Relaxed crystal structures

Sr3Pb2MgO8 (Pm), relaxed in r2SCAN:
{"group": "Pm", "cell": {"a": 6.222, "b": 3.401, "c": 9.9, "beta": 93.25}, "sites": [["Sr", "1a", 0, 0, 0], ["Sr", "1a", 0.1977, 0, 0.3712], ["Sr", "1a", 0.4841, 0, 0.8306], ["Mg", "1a", 0.7233, 0, 0.4463], ["Pb", "1b", 0.0314, 0.5, 0.6645], ["Pb", "1b", 0.5861, 0.5, 0.1733], ["O", "1a", 0.2492, 0, 0.6223], ["O", "1a", 0.3536, 0, 0.1323], ["O", "1a", 0.8123, 0, 0.2294], ["O", "1a", 0.7928, 0, 0.6755], ["O", "1b", 0.1779, 0.5, 0.8653], ["O", "1b", 0.5049, 0.5, 0.3832], ["O", "1b", 0.6978, 0.5, 0.9728], ["O", "1b", 0.9372, 0.5, 0.4549]]}

Ba3Pb2MgO8 (Pm), relaxed in r2SCAN:
{"group": "Pm", "cell": {"a": 6.592, "b": 3.467, "c": 10.275, "beta": 94.86}, "sites": [["Ba", "1a", 0, 0, 0], ["Ba", "1a", 0.2038, 0, 0.3682], ["Ba", "1a", 0.4782, 0, 0.819], ["Mg", "1a", 0.7331, 0, 0.4324], ["Pb", "1b", 0.0109, 0.5, 0.6551], ["Pb", "1b", 0.5882, 0.5, 0.1712], ["O", "1a", 0.218, 0, 0.6186], ["O", "1a", 0.3702, 0, 0.1262], ["O", "1a", 0.8004, 0, 0.2301], ["O", "1a", 0.7871, 0, 0.6597], ["O", "1b", 0.1518, 0.5, 0.8495], ["O", "1b", 0.5215, 0.5, 0.3753], ["O", "1b", 0.6868, 0.5, 0.9777], ["O", "1b", 0.9292, 0.5, 0.4514]]}

Ba3CaPb2O8 (Pm), relaxed in r2SCAN:
{"group": "Pm", "cell": {"a": 6.466, "b": 3.543, "c": 10.418, "beta": 91.79}, "sites": [["Ba", "1a", 0, 0, 0], ["Ba", "1a", 0.1579, 0, 0.3611], ["Ba", "1a", 0.4948, 0, 0.8391], ["Ca", "1a", 0.6692, 0, 0.4756], ["Pb", "1b", 0.0517, 0.5, 0.6659], ["Pb", "1b", 0.5767, 0.5, 0.1809], ["O", "1a", 0.2661, 0, 0.6147], ["O", "1a", 0.3601, 0, 0.131], ["O", "1a", 0.7866, 0, 0.2352], ["O", "1a", 0.8345, 0, 0.7045], ["O", "1b", 0.182, 0.5, 0.8552], ["O", "1b", 0.4735, 0.5, 0.3755], ["O", "1b", 0.6924, 0.5, 0.991], ["O", "1b", 0.9146, 0.5, 0.4785]]}

Ba2PbO4 (Pbam), relaxed in r2SCAN:
{"group": "Pbam", "cell": {"a": 6.532, "b": 10.646, "c": 3.606}, "sites": [["Pb", "2a", 0, 0, 0], ["Ba", "4h", 0.0691, 0.3221, 0.5], ["O", "4h", 0.2098, 0.0524, 0.5], ["O", "4g", 0.3726, 0.3163, 0]]}

BaCa3Pb2O8 (Pm), relaxed in r2SCAN:
{"group": "Pm", "cell": {"a": 5.984, "b": 3.435, "c": 10.115, "beta": 90.37}, "sites": [["Ba", "1a", 0, 0, 0], ["Ca", "1a", 0.1488, 0, 0.3698], ["Ca", "1a", 0.5048, 0, 0.841], ["Ca", "1a", 0.6464, 0, 0.4903], ["Pb", "1b", 0.0757, 0.5, 0.6666], ["Pb", "1b", 0.5644, 0.5, 0.1882], ["O", "1a", 0.3058, 0, 0.6166], ["O", "1a", 0.3309, 0, 0.1559], ["O", "1a", 0.7972, 0, 0.2419], ["O", "1a", 0.8343, 0, 0.7169], ["O", "1b", 0.2336, 0.5, 0.8538], ["O", "1b", 0.4334, 0.5, 0.3847], ["O", "1b", 0.6651, 0.5, 0.9828], ["O", "1b", 0.9322, 0.5, 0.4755]]}
